Relaxed surfaces of KHf5Se8 (C2/m)

Miller indices refer to the conventional cell with roughly a = 19.7 Å, b = 3.8 Å, c = 9.6 Å, beta = 104.4°. A slab's termination, or an adsorbate's site, needn't be the most stable one. Unless it was free, the lattice is the bulk crystal's, which may come from another functional.

A (20-1) slab (20 Hf, 4 K and 32 Se atoms), relaxed in r2SCAN:
56
Lattice="7.5242 0 0 1.881 11.7568 0 0 0 30.8003" pbc="T T F"
K 1.874 11.524 8.341
Se 3.761 8.794 8.823
Se 7.523 8.791 8.824
Se 3.762 5.064 9.147
Se 7.521 5.066 9.143
Hf 1.883 7.005 9.414
Hf 5.639 7.011 9.412
Se 1.874 1.93 10.21
Se 5.649 1.929 10.221
Hf 1.877 4.422 11.09
Hf 5.644 4.425 11.089
Se 5.641 10.786 11.321
Se 1.882 10.776 11.39
Hf 3.779 8.914 11.612
Hf 7.506 8.917 11.613
Se 1.878 7.023 11.966
Se 5.644 7.011 11.971
Hf 3.754 1.619 12.079
Hf 7.531 1.644 12.106
Se 3.761 4.109 12.947
Se 7.523 4.125 12.961
Se 1.885 1.039 14.039
Se 5.638 1.04 14.027
Hf 1.88 10.787 14.012
Hf 5.642 10.782 13.969
Se 3.763 8.932 14.329
Se 7.521 8.933 14.331
K 1.881 6.119 15.384
K 5.643 6.134 15.417
Se 3.761 3.321 16.471
Se 7.527 3.32 16.469
Hf 1.882 1.471 16.831
Hf 5.644 1.466 16.788
Se 1.886 11.213 16.773
Se 5.639 11.214 16.762
Se 7.526 8.128 17.84
Se 3.763 8.144 17.853
Hf 3.77 10.634 18.721
Hf 7.518 10.61 18.694
Se 1.881 5.242 18.829
Se 5.646 5.23 18.834
Hf 3.746 3.339 19.189
Hf 7.543 3.336 19.187
Se 5.643 1.478 19.411
Se 1.884 1.467 19.479
Hf 1.88 7.828 19.711
Hf 5.647 7.831 19.71
Se 1.876 10.324 20.58
Se 5.65 10.323 20.59
Hf 1.885 5.242 21.389
Hf 5.641 5.248 21.386
Se 3.762 7.189 21.653
Se 7.527 7.187 21.657
Se 3.763 3.459 21.978
Se 7.526 3.462 21.976
K 5.65 0.729 22.459

A (20-1) slab (10 Hf, 2 K and 16 Se atoms), relaxed in r2SCAN with the first 9 atoms held:
28
Lattice="3.7621 0 0 1.881 11.7568 0 0 0 29.6938" pbc="T T F"
Hf 3.762 1.683 12.103
Se 3.762 4.184 12.95
Se 1.881 1.112 14.032
Hf 1.881 10.866 14.019
Se 3.762 8.985 14.294
K 1.881 6.127 15.4
Se 3.762 3.268 16.507
Hf 1.881 1.387 16.782
Se 1.881 11.141 16.768
K 1.881 11.565 8.451
Se 3.762 8.902 8.732
Se 3.762 5.174 9.138
Hf 1.881 7.12 9.419
Se 1.881 1.973 10.185
Hf 1.881 4.475 11.079
Se 1.881 10.818 11.403
Hf 3.762 8.92 11.565
Se 1.881 7.043 11.981
Se 3.762 8.067 17.822
Hf 3.762 10.557 18.709
Se 1.881 5.159 18.869
Hf 3.762 3.247 19.199
Se 1.881 1.4 19.453
Hf 1.881 7.77 19.699
Se 1.881 10.266 20.544
Hf 1.881 5.225 21.423
Se 3.762 7.178 21.642
Se 3.762 3.442 21.934
